Relaxed structures from a DFT study of Sb on Ge's site at the Lomer edge dislocation in Ge (Fd-3m)

They can include metastable forms and reference structures, such as a clean host or a free molecule. Learned potentials proposed many of the starting structures, and made any amorphous part.

The defect in the dipole's cell (Ge559Sb, charge +1), relaxed in r2SCAN:
560
Lattice="19.962 -20.1924 -2.0262 19.9653 20.1924 1.9898 0 0 16.0607" pbc="T T T"
Ge 26.388 -4.981 -0.051
Ge 30.634 -4.81 -0.064
Ge 20.05 -18.035 -0.018
Ge 22.155 -16.591 -0.021
Ge 18.174 -16.548 -0.018
Ge 20.486 -12.273 -0.019
Ge 24.498 -12.274 -0.024
Ge 16.584 -12.212 -0.014
Ge 12.657 -12.086 -0.012
Ge 26.568 -10.852 -0.027
Ge 10.644 -10.762 -0.01
Ge 14.661 -10.764 -0.014
Ge 18.557 -10.794 -0.016
Ge 22.496 -10.824 -0.023
Ge 8.648 -6.773 -0.008
Ge 12.64 -6.773 -0.012
Ge 16.514 -6.61 -0.014
Ge 20.385 -6.496 -0.02
Ge 24.411 -6.468 -0.03
Ge 28.561 -6.319 -0.024
Ge 32.687 -6.33 -0.038
Ge 10.643 -5.475 -0.01
Ge 6.785 -5.265 -0.008
Ge 14.504 -5.266 -0.012
Ge 18.349 -5.058 -0.018
Ge 22.325 -5.037 -0.024
Ge 34.834 -4.963 -0.038
Ge 9.398 -1.312 -0.01
Ge 11.889 -1.312 -0.011
Ge 5.639 -0.822 -0.004
Ge 15.646 -0.821 -0.016
Ge 1.611 -0.747 -0.003
Ge 19.673 -0.746 -0.02
Ge 23.701 -0.69 -0.033
Ge 37.503 -0.692 -0.038
Ge 33.408 -0.547 -0.045
Ge 19.691 -19.443 1.99
Ge 22.334 -15.158 1.987
Ge 18.355 -15.132 1.991
Ge 20.393 -13.699 1.988
Ge 24.424 -13.74 1.984
Ge 16.517 -13.582 1.994
Ge 10.645 -9.427 1.997
Ge 14.66 -9.425 1.994
Ge 18.555 -9.401 1.992
Ge 22.494 -9.373 1.986
Ge 26.567 -9.349 1.982
Ge 30.614 -9.342 1.979
Ge 8.632 -8.103 1.999
Ge 12.656 -8.102 1.996
Ge 16.584 -7.98 1.993
Ge 20.484 -7.922 1.989
Ge 24.497 -7.926 1.984
Ge 28.584 -7.838 1.981
Ge 10.644 -4.174 1.998
Ge 6.873 -3.905 1.999
Ge 14.415 -3.906 1.996
Ge 18.159 -3.643 1.99
Ge 22.124 -3.609 1.987
Ge 26.133 -3.573 1.983
Ge 34.997 -3.512 1.976
Ge 30.813 -3.349 1.979
Ge 8.873 -2.598 1.998
Ge 12.415 -2.6 1.997
Ge 5.197 -2.219 2.003
Ge 16.089 -2.217 1.992
Ge 20.029 -2.151 1.99
Ge 24.014 -2.094 1.986
Ge 37.173 -2.109 1.972
Sb 28.279 -1.988 1.983
Ge 33.062 -1.956 1.976
Ge 8.275 1.97 2.001
Ge 13.012 1.97 1.994
Ge 4.107 2.112 2.005
Ge 17.18 2.114 1.99
Ge 21.197 2.161 1.987
Ge 25.144 2.244 1.985
Ge 36.067 2.225 1.974
Ge 28.831 2.611 1.98
Ge 32.383 2.603 1.979
Ge 10.643 3.239 1.998
Ge 6.304 3.495 2.001
Ge 14.982 3.496 1.994
Ge 19.092 3.605 1.99
Ge 23.067 3.654 1.987
Ge 26.83 3.917 1.982
Ge 34.386 3.907 1.978
Ge 30.61 4.178 1.979
Ge 8.62 7.824 1.999
Ge 12.673 7.824 1.996
Ge 16.756 7.919 1.993
Ge 20.767 7.923 1.988
Ge 24.668 7.985 1.984
Ge 28.598 8.106 1.981
Ge 10.646 9.331 1.997
Ge 14.686 9.34 1.994
Ge 18.756 9.371 1.991
Ge 22.695 9.402 1.985
Ge 26.593 9.428 1.983
Ge 24.74 13.583 1.983
Ge 16.843 13.733 1.992
Ge 20.868 13.699 1.989
Ge 22.904 15.134 1.986
Ge 18.928 15.158 1.989
Ge 20.051 -18.035 3.998
Ge 22.155 -16.591 3.994
Ge 18.175 -16.548 3.998
Ge 20.486 -12.273 3.997
Ge 24.498 -12.274 3.992
Ge 16.584 -12.212 4.001
Ge 12.657 -12.086 4.003
Ge 26.568 -10.852 3.991
Ge 10.645 -10.762 4.005
Ge 14.661 -10.764 4.001
Ge 18.557 -10.794 3.999
Ge 22.496 -10.824 3.994
Ge 8.648 -6.773 4.007
Ge 12.641 -6.772 4.003
Ge 16.514 -6.61 4.001
Ge 20.385 -6.496 3.997
Ge 24.411 -6.468 3.998
Ge 28.561 -6.319 3.985
Ge 32.688 -6.33 3.994
Ge 10.643 -5.474 4.005
Ge 6.785 -5.265 4.007
Ge 14.504 -5.266 4.003
Ge 18.349 -5.058 3.998
Ge 22.325 -5.037 3.998
Ge 26.388 -4.981 4.016
Ge 34.834 -4.963 3.989
Ge 30.635 -4.81 4.022
Ge 9.398 -1.312 4.006
Ge 11.889 -1.312 4.005
Ge 5.639 -0.822 4.011
Ge 15.646 -0.821 4
Ge 1.611 -0.747 4.014
Ge 19.672 -0.746 3.999
Ge 23.701 -0.69 4.007
Ge 37.503 -0.692 3.982
Ge 33.408 -0.547 3.996
Ge 7.866 0.555 4.009
Ge 13.419 0.556 4.002
Ge 3.764 0.695 4.013
Ge 17.519 0.697 3.998
Ge 21.55 0.755 3.996
Ge 35.633 0.83 3.983
Ge 25.548 0.856 4.004
Ge 29.375 1.344 3.995
Ge 31.867 1.314 3.988
Ge 10.645 4.774 4.006
Ge 6.436 4.957 4.009
Ge 14.854 4.957 4.002
Ge 18.918 5.037 3.998
Ge 22.895 5.067 3.996
Ge 26.746 5.274 3.992
Ge 34.471 5.267 3.985
Ge 30.611 5.479 3.988
Ge 8.593 6.306 4.007
Ge 12.695 6.306 4.004
Ge 16.826 6.453 4.001
Ge 20.856 6.498 3.997
Ge 24.733 6.615 3.991
Ge 28.613 6.777 3.99
Ge 32.608 6.776 3.985
Ge 14.694 10.842 4.003
Ge 18.761 10.821 3.999
Ge 22.698 10.795 3.993
Ge 26.594 10.767 3.991
Ge 24.67 12.213 3.991
Ge 16.759 12.27 4.001
Ge 20.769 12.273 3.996
Ge 12.679 12.355 4.004
Ge 19.119 16.589 3.998
Ge 23.092 16.55 3.995
Ge 21.217 18.039 3.995
Ge 27.79 -0.466 4.12
Ge 19.688 -19.444 6.005
Ge 22.334 -15.158 6.003
Ge 18.355 -15.131 6.006
Ge 20.394 -13.699 6.004
Ge 24.424 -13.74 5.999
Ge 16.518 -13.582 6.009
Ge 10.645 -9.426 6.013
Ge 14.66 -9.424 6.009
Ge 18.555 -9.401 6.007
Ge 22.492 -9.375 6.003
Ge 26.568 -9.347 5.998
Ge 30.611 -9.339 5.995
Ge 8.632 -8.103 6.014
Ge 12.656 -8.102 6.011
Ge 16.584 -7.98 6.009
Ge 20.483 -7.922 6.005
Ge 24.494 -7.93 6.006
Ge 28.583 -7.831 6
Ge 10.644 -4.174 6.013
Ge 6.872 -3.905 6.015
Ge 14.417 -3.905 6.011
Ge 18.165 -3.641 6.006
Ge 22.143 -3.603 6.004
Ge 26.253 -3.494 6.005
Ge 34.965 -3.498 5.995
Ge 30.629 -3.236 6.003
Ge 8.873 -2.598 6.013
Ge 12.416 -2.6 6.013
Ge 5.195 -2.219 6.018
Ge 16.092 -2.218 6.007
Ge 20.039 -2.153 6.006
Ge 24.055 -2.111 6.009
Ge 37.158 -2.11 5.989
Ge 28.236 -1.986 6.035
Ge 32.997 -1.97 5.997
Ge 8.275 1.97 6.017
Ge 13.013 1.97 6.01
Ge 4.107 2.112 6.021
Ge 17.18 2.114 6.006
Ge 21.198 2.161 6.006
Ge 25.143 2.24 6.019
Ge 36.067 2.225 5.992
Ge 28.837 2.619 6.008
Ge 32.384 2.602 5.998
Ge 10.643 3.239 6.013
Ge 6.304 3.495 6.017
Ge 14.982 3.496 6.01
Ge 19.093 3.604 6.007
Ge 23.069 3.654 6.007
Ge 26.83 3.915 5.999
Ge 34.386 3.907 5.993
Ge 30.616 4.183 5.999
Ge 8.62 7.825 6.015
Ge 12.673 7.824 6.012
Ge 16.756 7.919 6.009
Ge 20.767 7.924 6.004
Ge 24.668 7.984 6
Ge 28.598 8.107 5.998
Ge 10.646 9.331 6.014
Ge 14.686 9.34 6.012
Ge 18.755 9.371 6.007
Ge 22.695 9.402 6.001
Ge 26.593 9.428 5.998
Ge 24.74 13.583 5.999
Ge 16.843 13.733 6.01
Ge 20.868 13.699 6.005
Ge 22.904 15.135 6.002
Ge 18.928 15.158 6.006
Ge 20.05 -18.036 8.012
Ge 22.154 -16.591 8.009
Ge 18.173 -16.549 8.012
Ge 20.486 -12.273 8.012
Ge 24.499 -12.273 8.007
Ge 16.585 -12.211 8.016
Ge 12.659 -12.083 8.018
Ge 26.568 -10.851 8.006
Ge 10.645 -10.761 8.02
Ge 14.662 -10.762 8.017
Ge 18.557 -10.794 8.015
Ge 22.495 -10.825 8.01
Ge 8.648 -6.773 8.022
Ge 12.641 -6.772 8.018
Ge 16.515 -6.61 8.016
Ge 20.388 -6.494 8.011
Ge 24.42 -6.455 8.008
Ge 28.558 -6.308 8.004
Ge 32.667 -6.31 8.002
Ge 10.643 -5.474 8.02
Ge 6.784 -5.265 8.022
Ge 14.505 -5.266 8.018
Ge 18.35 -5.058 8.013
Ge 22.328 -5.037 8.011
Ge 26.395 -4.962 8.009
Ge 34.824 -4.96 8.001
Ge 30.611 -4.779 8.007
Ge 9.399 -1.312 8.021
Ge 11.89 -1.312 8.02
Ge 5.638 -0.822 8.026
Ge 15.648 -0.821 8.015
Ge 1.609 -0.747 8.029
Ge 19.679 -0.746 8.014
Ge 23.717 -0.69 8.014
Ge 37.499 -0.692 7.996
Ge 33.396 -0.551 8.002
Ge 27.824 -0.547 8.022
Ge 7.866 0.555 8.024
Ge 13.421 0.555 8.017
Ge 3.763 0.694 8.028
Ge 17.523 0.696 8.013
Ge 21.561 0.75 8.011
Ge 25.592 0.826 8.013
Ge 35.624 0.825 7.997
Ge 29.365 1.314 8.005
Ge 31.857 1.311 8.003
Ge 10.645 4.774 8.021
Ge 6.436 4.957 8.024
Ge 14.854 4.957 8.018
Ge 18.918 5.037 8.014
Ge 22.895 5.067 8.013
Ge 26.746 5.274 8.008
Ge 34.471 5.268 8.001
Ge 30.613 5.483 8.006
Ge 8.593 6.306 8.023
Ge 12.695 6.306 8.02
Ge 16.826 6.453 8.017
Ge 20.856 6.498 8.013
Ge 24.734 6.615 8.007
Ge 28.613 6.777 8.005
Ge 32.61 6.779 8.002
Ge 14.694 10.841 8.021
Ge 18.761 10.822 8.015
Ge 22.698 10.796 8.008
Ge 26.594 10.767 8.006
Ge 24.67 12.214 8.007
Ge 16.759 12.269 8.019
Ge 20.769 12.273 8.012
Ge 12.681 12.352 8.029
Ge 19.109 16.592 8.014
Ge 23.088 16.551 8.01
Ge 21.212 18.038 8.011
Ge 19.688 -19.443 10.02
Ge 22.334 -15.158 10.017
Ge 18.355 -15.132 10.02
Ge 20.393 -13.7 10.018
Ge 24.424 -13.74 10.014
Ge 16.517 -13.582 10.024
Ge 10.645 -9.426 10.028
Ge 14.66 -9.424 10.025
Ge 18.556 -9.4 10.022
Ge 22.495 -9.371 10.016
Ge 26.568 -9.345 10.012
Ge 30.61 -9.336 10.01
Ge 8.632 -8.103 10.03
Ge 12.656 -8.102 10.026
Ge 16.585 -7.98 10.024
Ge 20.484 -7.921 10.019
Ge 24.497 -7.923 10.014
Ge 28.582 -7.829 10.011
Ge 10.644 -4.174 10.028
Ge 6.872 -3.905 10.03
Ge 14.418 -3.905 10.026
Ge 18.166 -3.641 10.02
Ge 22.147 -3.601 10.017
Ge 26.263 -3.494 10.013
Ge 34.958 -3.495 10.007
Ge 30.616 -3.236 10.01
Ge 8.872 -2.599 10.028
Ge 12.416 -2.6 10.028
Ge 5.194 -2.219 10.033
Ge 16.093 -2.218 10.022
Ge 20.042 -2.155 10.02
Ge 24.063 -2.113 10.017
Ge 37.154 -2.111 10.002
Ge 28.238 -1.974 10.014
Ge 32.987 -1.971 10.006
Ge 8.275 1.97 10.032
Ge 13.013 1.97 10.024
Ge 4.107 2.112 10.036
Ge 17.182 2.113 10.021
Ge 21.202 2.159 10.017
Ge 25.152 2.228 10.015
Ge 36.065 2.223 10.004
Ge 28.837 2.606 10.01
Ge 32.383 2.601 10.01
Ge 10.643 3.238 10.028
Ge 6.304 3.495 10.031
Ge 14.983 3.495 10.025
Ge 19.096 3.603 10.021
Ge 23.076 3.647 10.017
Ge 26.833 3.908 10.012
Ge 34.385 3.906 10.008
Ge 30.612 4.177 10.01
Ge 8.62 7.825 10.03
Ge 12.672 7.825 10.027
Ge 16.756 7.919 10.025
Ge 20.766 7.925 10.019
Ge 24.668 7.986 10.014
Ge 28.598 8.107 10.012
Ge 10.645 9.332 10.03
Ge 14.687 9.339 10.028
Ge 18.755 9.371 10.023
Ge 22.695 9.403 10.016
Ge 26.593 9.429 10.013
Ge 24.739 13.584 10.014
Ge 16.836 13.738 10.025
Ge 20.865 13.7 10.02
Ge 22.903 15.135 10.017
Ge 18.924 15.158 10.021
Ge 20.05 -18.035 12.027
Ge 22.155 -16.591 12.024
Ge 18.174 -16.548 12.027
Ge 20.486 -12.274 12.026
Ge 24.499 -12.273 12.021
Ge 16.584 -12.212 12.031
Ge 12.657 -12.086 12.033
Ge 26.568 -10.851 12.019
Ge 10.645 -10.762 12.035
Ge 14.661 -10.764 12.032
Ge 18.557 -10.795 12.03
Ge 22.495 -10.825 12.022
Ge 8.648 -6.773 12.037
Ge 12.641 -6.772 12.034
Ge 16.515 -6.61 12.032
Ge 20.388 -6.494 12.026
Ge 24.42 -6.455 12.021
Ge 28.558 -6.308 12.018
Ge 32.667 -6.31 12.015
Ge 10.643 -5.474 12.036
Ge 6.784 -5.265 12.037
Ge 14.505 -5.265 12.033
Ge 18.35 -5.058 12.028
Ge 22.328 -5.037 12.023
Ge 26.395 -4.962 12.016
Ge 34.824 -4.96 12.012
Ge 30.611 -4.779 12.013
Ge 9.399 -1.312 12.036
Ge 11.89 -1.312 12.035
Ge 5.638 -0.822 12.041
Ge 15.648 -0.821 12.029
Ge 1.609 -0.747 12.043
Ge 19.679 -0.746 12.027
Ge 23.717 -0.69 12.02
Ge 37.499 -0.692 12.009
Ge 33.396 -0.551 12.01
Ge 27.824 -0.546 12.005
Ge 7.866 0.555 12.039
Ge 13.421 0.555 12.032
Ge 3.763 0.694 12.043
Ge 17.523 0.696 12.028
Ge 21.561 0.75 12.024
Ge 25.592 0.826 12.018
Ge 35.625 0.826 12.011
Ge 29.365 1.314 12.016
Ge 31.857 1.311 12.016
Ge 10.645 4.774 12.036
Ge 6.436 4.957 12.039
Ge 14.854 4.957 12.032
Ge 18.919 5.037 12.027
Ge 22.895 5.067 12.021
Ge 26.746 5.273 12.016
Ge 34.471 5.268 12.015
Ge 30.613 5.483 12.014
Ge 8.593 6.306 12.037
Ge 12.695 6.306 12.034
Ge 16.827 6.452 12.031
Ge 20.856 6.498 12.026
Ge 24.734 6.615 12.02
Ge 28.613 6.777 12.019
Ge 32.61 6.779 12.014
Ge 14.689 10.847 12.033
Ge 18.759 10.823 12.03
Ge 22.697 10.796 12.023
Ge 26.594 10.768 12.021
Ge 24.67 12.214 12.022
Ge 16.757 12.271 12.031
Ge 20.768 12.274 12.026
Ge 12.674 12.363 12.035
Ge 19.107 16.592 12.029
Ge 23.087 16.552 12.025
Ge 21.21 18.038 12.026
Ge 19.691 -19.443 14.035
Ge 22.334 -15.158 14.032
Ge 18.355 -15.132 14.036
Ge 20.393 -13.699 14.033
Ge 24.424 -13.74 14.029
Ge 16.517 -13.582 14.039
Ge 10.645 -9.427 14.043
Ge 14.66 -9.425 14.039
Ge 18.555 -9.401 14.037
Ge 22.492 -9.375 14.029
Ge 26.568 -9.347 14.027
Ge 30.611 -9.339 14.024
Ge 8.632 -8.103 14.045
Ge 12.656 -8.102 14.041
Ge 16.584 -7.98 14.039
Ge 20.483 -7.922 14.033
Ge 24.494 -7.93 14.023
Ge 28.583 -7.831 14.022
Ge 10.644 -4.174 14.043
Ge 6.872 -3.905 14.045
Ge 14.417 -3.905 14.041
Ge 18.165 -3.641 14.035
Ge 22.143 -3.602 14.03
Ge 26.253 -3.494 14.02
Ge 34.965 -3.498 14.019
Ge 30.628 -3.235 14.017
Ge 8.872 -2.598 14.043
Ge 12.416 -2.6 14.043
Ge 5.195 -2.219 14.048
Ge 16.092 -2.218 14.037
Ge 20.039 -2.153 14.034
Ge 24.055 -2.111 14.025
Ge 37.158 -2.11 14.016
Ge 28.236 -1.985 13.992
Ge 32.996 -1.97 14.016
Ge 8.275 1.97 14.046
Ge 13.013 1.97 14.039
Ge 17.18 2.114 14.035
Ge 21.198 2.161 14.029
Ge 25.143 2.24 14.012
Ge 36.067 2.225 14.017
Ge 28.837 2.618 14.012
Ge 32.384 2.602 14.021
Ge 10.643 3.239 14.043
Ge 6.304 3.495 14.046
Ge 14.982 3.495 14.04
Ge 19.094 3.604 14.035
Ge 23.069 3.653 14.028
Ge 26.83 3.915 14.025
Ge 34.386 3.907 14.022
Ge 30.616 4.183 14.021
Ge 8.62 7.825 14.044
Ge 12.672 7.825 14.042
Ge 16.757 7.918 14.037
Ge 20.767 7.923 14.033
Ge 24.668 7.984 14.028
Ge 28.598 8.107 14.026
Ge 10.645 9.332 14.042
Ge 14.687 9.339 14.038
Ge 18.755 9.37 14.036
Ge 22.695 9.402 14.03
Ge 26.593 9.428 14.028
Ge 24.739 13.584 14.029
Ge 16.836 13.738 14.038
Ge 20.865 13.7 14.035
Ge 22.902 15.135 14.032
Ge 18.924 15.158 14.035
Ge 4.107 2.112 14.05
Ge 27.79 -0.466 15.908
Ge 13.419 0.556 16.047
Ge 17.519 0.697 16.043
Ge 21.55 0.755 16.038
Ge 35.632 0.83 16.025
Ge 25.549 0.856 16.027
Ge 29.375 1.344 16.026
Ge 31.867 1.314 16.031
Ge 14.854 4.957 16.047
Ge 18.918 5.037 16.042
Ge 22.895 5.067 16.037
Ge 26.746 5.274 16.033
Ge 34.471 5.267 16.03
Ge 30.611 5.479 16.032
Ge 12.695 6.306 16.049
Ge 16.826 6.453 16.046
Ge 20.856 6.498 16.041
Ge 24.733 6.615 16.036
Ge 28.613 6.777 16.034
Ge 32.608 6.776 16.031
Ge 14.694 10.841 16.045
Ge 18.761 10.821 16.044
Ge 22.698 10.795 16.038
Ge 26.594 10.767 16.036
Ge 24.67 12.213 16.036
Ge 16.759 12.269 16.044
Ge 20.769 12.273 16.041
Ge 12.68 12.352 16.04
Ge 19.109 16.592 16.043
Ge 23.088 16.551 16.04
Ge 21.212 18.038 16.04
Ge 7.866 0.555 16.054
Ge 3.764 0.695 16.058
Ge 10.645 4.774 16.051
Ge 6.435 4.957 16.054
Ge 8.593 6.306 16.052
